Relaxed structures from a DFT study of Al(acac)(CH3)2 adsorbed on Ru(10-11)

They can include metastable forms and reference structures, such as a clean host or a free molecule. Learned potentials proposed many of the starting structures, and made any amorphous part.

A slab (AlC7H13O2Ru96), relaxed in rev-vdW-DF2 with the first 48 atoms held:
119
Lattice="12.7002 0 0 -2.2867 12.4927 0 0 0 25" pbc="T T F"
Ru -0.196 1.928 6
Ru 6.154 1.928 6
Ru 1.54 4.01 6
Ru 7.89 4.01 6
Ru 3.275 6.092 6
Ru 9.625 6.092 6
Ru -1.339 8.174 6
Ru 5.011 8.174 6
Ru 0.396 10.256 6
Ru 6.746 10.256 6
Ru 2.132 12.338 6
Ru 8.482 12.338 6
Ru 2.401 1.528 6.343
Ru 8.751 1.528 6.343
Ru 4.136 3.61 6.343
Ru 10.486 3.61 6.343
Ru -0.478 5.692 6.343
Ru 5.872 5.692 6.343
Ru 1.257 7.774 6.343
Ru 7.607 7.774 6.343
Ru 2.993 9.856 6.343
Ru 9.343 9.856 6.343
Ru -1.622 11.938 6.343
Ru 4.728 11.938 6.343
Ru 4.419 1.61 8.058
Ru 10.769 1.61 8.058
Ru -0.196 3.692 8.058
Ru 6.154 3.692 8.058
Ru 1.54 5.774 8.058
Ru 7.89 5.774 8.058
Ru 3.275 7.856 8.058
Ru 9.625 7.856 8.058
Ru -1.339 9.939 8.058
Ru 5.011 9.939 8.058
Ru 0.396 12.021 8.058
Ru 6.746 12.021 8.058
Ru 0.665 1.21 8.401
Ru 7.015 1.21 8.401
Ru 2.401 3.292 8.401
Ru 8.751 3.292 8.401
Ru 4.136 5.374 8.401
Ru 10.486 5.374 8.401
Ru -0.478 7.456 8.401
Ru 5.872 7.456 8.401
Ru 1.257 9.539 8.401
Ru 7.607 9.539 8.401
Ru 2.993 11.621 8.401
Ru 9.343 11.621 8.401
Ru 2.674 1.288 10.146
Ru 4.424 3.372 10.146
Ru 9.6 9.646 10.093
Ru -1.371 11.72 10.087
Ru 9.033 1.292 10.155
Ru 10.762 3.38 10.157
Ru -0.199 5.469 10.162
Ru 6.15 5.457 10.156
Ru 1.529 7.546 10.209
Ru 7.89 7.55 10.15
Ru 3.259 9.623 10.166
Ru 5.009 11.707 10.16
Ru 5.277 0.894 10.481
Ru 11.627 0.899 10.473
Ru 0.652 2.992 10.472
Ru 7.02 2.973 10.483
Ru 2.384 5.058 10.459
Ru 8.748 5.064 10.482
Ru 4.116 7.146 10.483
Ru 10.501 7.158 10.505
Ru -0.487 9.222 10.517
Ru 5.849 9.224 10.482
Ru 1.241 11.302 10.483
Ru 7.599 11.302 10.469
Ru 0.977 0.934 12.118
Ru 7.331 0.954 12.149
Ru 2.724 3.009 12.107
Ru 9.064 3.032 12.147
Ru 4.458 5.099 12.123
Ru 10.785 5.097 12.14
Ru 6.173 7.201 12.139
Ru 7.947 9.277 12.125
Ru 3.326 11.376 12.134
Ru 9.639 11.362 12.107
Ru -0.208 7.215 12.206
Ru 1.567 9.347 12.174
Ru 3.551 0.587 12.417
Ru 9.896 0.571 12.426
Ru 11.63 2.642 12.425
Ru 5.288 2.652 12.425
Ru 7.021 4.744 12.429
Ru 8.732 6.807 12.423
Ru 4.174 8.903 12.436
Ru 5.889 10.981 12.428
Ru 0.682 4.688 12.451
Ru -0.495 11.009 12.537
Ru 2.459 6.785 12.55
Ru 10.483 8.902 12.572
H 1.572 4.331 14.081
C 1.879 5.458 14.245
O -0.275 7.525 14.325
O 1.371 9.682 14.277
C 0.247 10.487 14.449
C -1.352 8.407 14.469
C -1.065 9.845 14.521
Al 1.524 7.893 14.646
H 2.869 5.256 14.688
H -1.825 10.433 15.042
H 1.405 12.228 14.967
H 1.192 5.748 15.062
H 10.011 6.846 15.109
C 10.318 7.855 15.429
C 0.542 11.656 15.359
H -0.32 12.33 15.445
H 9.429 8.498 15.483
H 10.759 7.773 16.441
H 0.821 11.29 16.365
C 2.127 7.84 16.515
H 3.041 8.445 16.62
H 2.342 6.838 16.912
H 1.362 8.3 17.165

A slab (AlC7H13O2Ru96), relaxed in rev-vdW-DF2 with the first 48 atoms held:
119
Lattice="12.7002 0 0 -2.2867 12.4927 0 0 0 25" pbc="T T F"
Ru -0.196 1.928 6
Ru 6.154 1.928 6
Ru 1.54 4.01 6
Ru 7.89 4.01 6
Ru 3.275 6.092 6
Ru 9.625 6.092 6
Ru -1.339 8.174 6
Ru 5.011 8.174 6
Ru 0.396 10.256 6
Ru 6.746 10.256 6
Ru 2.132 12.338 6
Ru 8.482 12.338 6
Ru 2.401 1.528 6.343
Ru 8.751 1.528 6.343
Ru 4.136 3.61 6.343
Ru 10.486 3.61 6.343
Ru -0.478 5.692 6.343
Ru 5.872 5.692 6.343
Ru 1.257 7.774 6.343
Ru 7.607 7.774 6.343
Ru 2.993 9.856 6.343
Ru 9.343 9.856 6.343
Ru -1.622 11.938 6.343
Ru 4.728 11.938 6.343
Ru 4.419 1.61 8.058
Ru 10.769 1.61 8.058
Ru -0.196 3.692 8.058
Ru 6.154 3.692 8.058
Ru 1.54 5.774 8.058
Ru 7.89 5.774 8.058
Ru 3.275 7.856 8.058
Ru 9.625 7.856 8.058
Ru -1.339 9.939 8.058
Ru 5.011 9.939 8.058
Ru 0.396 12.021 8.058
Ru 6.746 12.021 8.058
Ru 0.665 1.21 8.401
Ru 7.015 1.21 8.401
Ru 2.401 3.292 8.401
Ru 8.751 3.292 8.401
Ru 4.136 5.374 8.401
Ru 10.486 5.374 8.401
Ru -0.478 7.456 8.401
Ru 5.872 7.456 8.401
Ru 1.257 9.539 8.401
Ru 7.607 9.539 8.401
Ru 2.993 11.621 8.401
Ru 9.343 11.621 8.401
Ru 2.672 1.292 10.147
Ru 7.888 7.549 10.147
Ru 9.604 9.648 10.09
Ru -1.37 11.719 10.09
Ru 9.033 1.292 10.155
Ru 4.415 3.373 10.15
Ru 10.761 3.376 10.157
Ru -0.202 5.473 10.16
Ru 6.155 5.46 10.15
Ru 1.524 7.552 10.194
Ru 3.258 9.624 10.16
Ru 5.008 11.71 10.157
Ru 5.274 0.895 10.479
Ru 11.629 0.897 10.472
Ru 0.656 2.996 10.476
Ru 7.017 2.973 10.481
Ru 2.387 5.081 10.489
Ru 8.747 5.062 10.479
Ru 4.11 7.147 10.489
Ru 10.495 7.157 10.496
Ru -0.485 9.226 10.523
Ru 5.849 9.226 10.476
Ru 1.24 11.291 10.497
Ru 7.603 11.303 10.472
Ru 0.982 0.928 12.123
Ru 7.331 0.953 12.147
Ru 2.709 3.031 12.135
Ru 9.06 3.028 12.147
Ru 4.471 5.095 12.124
Ru 10.779 5.097 12.137
Ru 6.184 7.201 12.135
Ru 7.942 9.278 12.123
Ru 3.318 11.382 12.137
Ru 9.648 11.366 12.108
Ru -0.203 7.187 12.19
Ru 1.572 9.316 12.191
Ru 3.55 0.595 12.42
Ru 9.898 0.571 12.427
Ru 11.634 2.643 12.424
Ru 5.276 2.651 12.425
Ru 0.657 4.683 12.422
Ru 7.02 4.744 12.425
Ru 8.732 6.811 12.42
Ru 4.189 8.921 12.422
Ru 5.886 10.984 12.424
Ru 2.456 6.775 12.514
Ru 10.481 8.898 12.556
Ru -0.475 10.991 12.555
H 3.39 5.996 14.146
O -0.394 7.389 14.299
O 1.335 9.468 14.3
C -1.452 8.313 14.444
C 0.234 10.34 14.444
C -1.105 9.739 14.515
C 2.729 6.545 14.882
H 9.829 6.801 15.018
H -1.838 10.348 15.05
H 1.462 12.01 15.024
Al 1.197 7.824 15.091
C 10.185 7.782 15.378
H 9.329 8.466 15.445
C 0.559 11.482 15.38
H -0.269 12.2 15.442
H 2.322 5.715 15.486
H 3.471 7.093 15.49
H 10.609 7.636 16.389
H 0.773 11.092 16.392
C 0.899 8.075 17.018
H 0.076 8.774 17.236
H 0.654 7.123 17.517
H 1.799 8.473 17.515

A slab (AlC7H13O2Ru96), relaxed in rev-vdW-DF2 with the first 48 atoms held:
119
Lattice="12.7002 0 0 -2.2867 12.4927 0 0 0 25" pbc="T T F"
Ru -0.196 1.928 6
Ru 6.154 1.928 6
Ru 1.54 4.01 6
Ru 7.89 4.01 6
Ru 3.275 6.092 6
Ru 9.625 6.092 6
Ru -1.339 8.174 6
Ru 5.011 8.174 6
Ru 0.396 10.256 6
Ru 6.746 10.256 6
Ru 2.132 12.338 6
Ru 8.482 12.338 6
Ru 2.401 1.528 6.343
Ru 8.751 1.528 6.343
Ru 4.136 3.61 6.343
Ru 10.486 3.61 6.343
Ru -0.478 5.692 6.343
Ru 5.872 5.692 6.343
Ru 1.257 7.774 6.343
Ru 7.607 7.774 6.343
Ru 2.993 9.856 6.343
Ru 9.343 9.856 6.343
Ru -1.622 11.938 6.343
Ru 4.728 11.938 6.343
Ru 4.419 1.61 8.058
Ru 10.769 1.61 8.058
Ru -0.196 3.692 8.058
Ru 6.154 3.692 8.058
Ru 1.54 5.774 8.058
Ru 7.89 5.774 8.058
Ru 3.275 7.856 8.058
Ru 9.625 7.856 8.058
Ru -1.339 9.939 8.058
Ru 5.011 9.939 8.058
Ru 0.396 12.021 8.058
Ru 6.746 12.021 8.058
Ru 0.665 1.21 8.401
Ru 7.015 1.21 8.401
Ru 2.401 3.292 8.401
Ru 8.751 3.292 8.401
Ru 4.136 5.374 8.401
Ru 10.486 5.374 8.401
Ru -0.478 7.456 8.401
Ru 5.872 7.456 8.401
Ru 1.257 9.539 8.401
Ru 7.607 9.539 8.401
Ru 2.993 11.621 8.401
Ru 9.343 11.621 8.401
Ru 4.405 3.383 10.149
Ru -0.197 5.464 10.145
Ru 6.152 5.462 10.142
Ru 1.534 7.552 10.146
Ru 3.271 9.627 10.149
Ru 5.007 11.704 10.122
Ru 2.667 1.302 10.152
Ru 9.013 1.286 10.153
Ru 10.775 3.394 10.175
Ru 7.88 7.544 10.156
Ru 9.615 9.628 10.151
Ru -1.346 11.71 10.151
Ru 5.297 0.897 10.497
Ru 11.61 0.918 10.486
Ru 0.634 2.986 10.503
Ru 6.988 2.97 10.463
Ru 2.394 5.074 10.472
Ru 8.768 5.079 10.478
Ru 4.138 7.138 10.484
Ru 10.481 7.12 10.505
Ru -0.481 9.234 10.479
Ru 5.864 9.239 10.484
Ru 1.25 11.312 10.481
Ru 7.595 11.313 10.476
Ru 9.014 3.058 12.036
Ru 0.974 0.948 12.14
Ru 2.687 3.048 12.144
Ru 4.442 5.119 12.144
Ru 6.184 7.182 12.148
Ru -0.165 7.275 12.124
Ru 1.571 9.297 12.138
Ru 7.898 9.297 12.145
Ru 3.282 11.36 12.148
Ru 9.657 11.362 12.147
Ru 7.305 1.028 12.221
Ru 10.836 5.144 12.292
Ru 3.529 0.574 12.423
Ru 5.221 2.668 12.421
Ru 0.72 4.767 12.444
Ru 2.418 6.846 12.413
Ru 8.738 6.849 12.446
Ru 4.136 8.907 12.423
Ru 10.463 8.915 12.422
Ru -0.487 10.993 12.431
Ru 5.842 10.977 12.405
Ru 9.9 0.509 12.533
Ru 11.632 2.586 12.487
Ru 6.989 4.734 12.484
O 8.136 3.267 13.988
C 7.738 1.882 14.178
H 0.486 5.18 14.234
C -0.689 5.296 14.173
Al 9.718 4.178 14.415
C 8.889 1.004 14.496
O 10.777 2.611 14.497
C 10.285 1.312 14.6
H -0.806 6.319 14.569
H 5.722 2.438 14.786
H 8.595 0.075 14.995
H 11.795 4.604 15.01
H 12.219 0.494 15.077
C 6.576 1.826 15.147
H 6.221 0.795 15.276
C 11.182 0.438 15.438
H 8.573 11.881 15.409
H 6.874 2.241 16.129
C 9.335 5.048 16.131
H 8.332 5.501 16.099
H 10.049 5.837 16.406
H 11.16 0.791 16.485
H 9.332 4.3 16.943

A slab (AlC7H13O2Ru96), relaxed in rev-vdW-DF2 with the first 48 atoms held:
119
Lattice="12.7002 0 0 -2.2867 12.4927 0 0 0 25" pbc="T T F"
Ru -0.196 1.928 6
Ru 6.154 1.928 6
Ru 1.54 4.01 6
Ru 7.89 4.01 6
Ru 3.275 6.092 6
Ru 9.625 6.092 6
Ru -1.339 8.174 6
Ru 5.011 8.174 6
Ru 0.396 10.256 6
Ru 6.746 10.256 6
Ru 2.132 12.338 6
Ru 8.482 12.338 6
Ru 2.401 1.528 6.343
Ru 8.751 1.528 6.343
Ru 4.136 3.61 6.343
Ru 10.486 3.61 6.343
Ru -0.478 5.692 6.343
Ru 5.872 5.692 6.343
Ru 1.257 7.774 6.343
Ru 7.607 7.774 6.343
Ru 2.993 9.856 6.343
Ru 9.343 9.856 6.343
Ru -1.622 11.938 6.343
Ru 4.728 11.938 6.343
Ru 4.419 1.61 8.058
Ru 10.769 1.61 8.058
Ru -0.196 3.692 8.058
Ru 6.154 3.692 8.058
Ru 1.54 5.774 8.058
Ru 7.89 5.774 8.058
Ru 3.275 7.856 8.058
Ru 9.625 7.856 8.058
Ru -1.339 9.939 8.058
Ru 5.011 9.939 8.058
Ru 0.396 12.021 8.058
Ru 6.746 12.021 8.058
Ru 0.665 1.21 8.401
Ru 7.015 1.21 8.401
Ru 2.401 3.292 8.401
Ru 8.751 3.292 8.401
Ru 4.136 5.374 8.401
Ru 10.486 5.374 8.401
Ru -0.478 7.456 8.401
Ru 5.872 7.456 8.401
Ru 1.257 9.539 8.401
Ru 7.607 9.539 8.401
Ru 2.993 11.621 8.401
Ru 9.343 11.621 8.401
Ru -0.205 5.465 10.147
Ru 6.151 5.458 10.135
Ru 1.532 7.552 10.143
Ru 3.261 9.626 10.14
Ru 5.001 11.71 10.148
Ru 2.671 1.292 10.153
Ru 9.031 1.298 10.151
Ru 4.411 3.387 10.153
Ru 10.762 3.376 10.151
Ru 7.876 7.544 10.153
Ru 9.623 9.633 10.152
Ru -1.343 11.706 10.151
Ru 5.273 0.912 10.476
Ru 11.626 0.896 10.479
Ru 0.66 2.98 10.476
Ru 7.004 2.992 10.482
Ru 2.411 5.072 10.496
Ru 8.731 5.064 10.482
Ru 4.134 7.14 10.523
Ru 10.466 7.141 10.476
Ru -0.472 9.217 10.479
Ru 5.859 9.209 10.495
Ru 1.263 11.295 10.48
Ru 7.601 11.307 10.476
Ru 0.966 0.954 12.146
Ru 7.32 0.965 12.141
Ru 2.693 3.02 12.139
Ru 9.057 3.036 12.141
Ru 10.782 5.118 12.141
Ru -0.187 7.188 12.131
Ru 7.927 9.3 12.138
Ru 3.309 11.38 12.132
Ru 9.648 11.371 12.146
Ru 4.413 5.117 12.23
Ru 6.175 7.232 12.224
Ru 1.574 9.276 12.17
Ru 3.54 0.57 12.419
Ru 9.89 0.581 12.428
Ru 5.278 2.62 12.422
Ru 11.622 2.659 12.428
Ru 0.624 4.72 12.413
Ru 7.048 4.711 12.433
Ru 8.787 6.829 12.423
Ru 10.489 8.909 12.418
Ru -0.484 10.989 12.414
Ru 5.883 11.028 12.413
Ru 2.376 6.756 12.474
Ru 4.195 8.94 12.477
C 4.044 5.507 14.329
C 5.384 6.093 14.272
C 5.742 7.512 14.323
H 1.15 9.049 14.295
O 2.957 6.401 14.47
O 4.681 8.435 14.465
H 6.172 5.427 14.662
H 2.907 3.769 14.921
H 7.261 8.925 14.922
H 4.674 3.568 15.078
H 7.761 7.216 15.071
C 3.844 4.282 15.193
C 6.916 7.913 15.189
C 1.752 9.231 15.228
H 2.123 10.268 15.183
Al 3.214 7.935 15.489
H 0.99 9.188 16.027
H 3.778 4.583 16.254
H 6.609 7.921 16.251
H 4.662 6.71 17.285
C 3.82 7.421 17.285
H 3.004 6.953 17.86
H 4.147 8.303 17.861
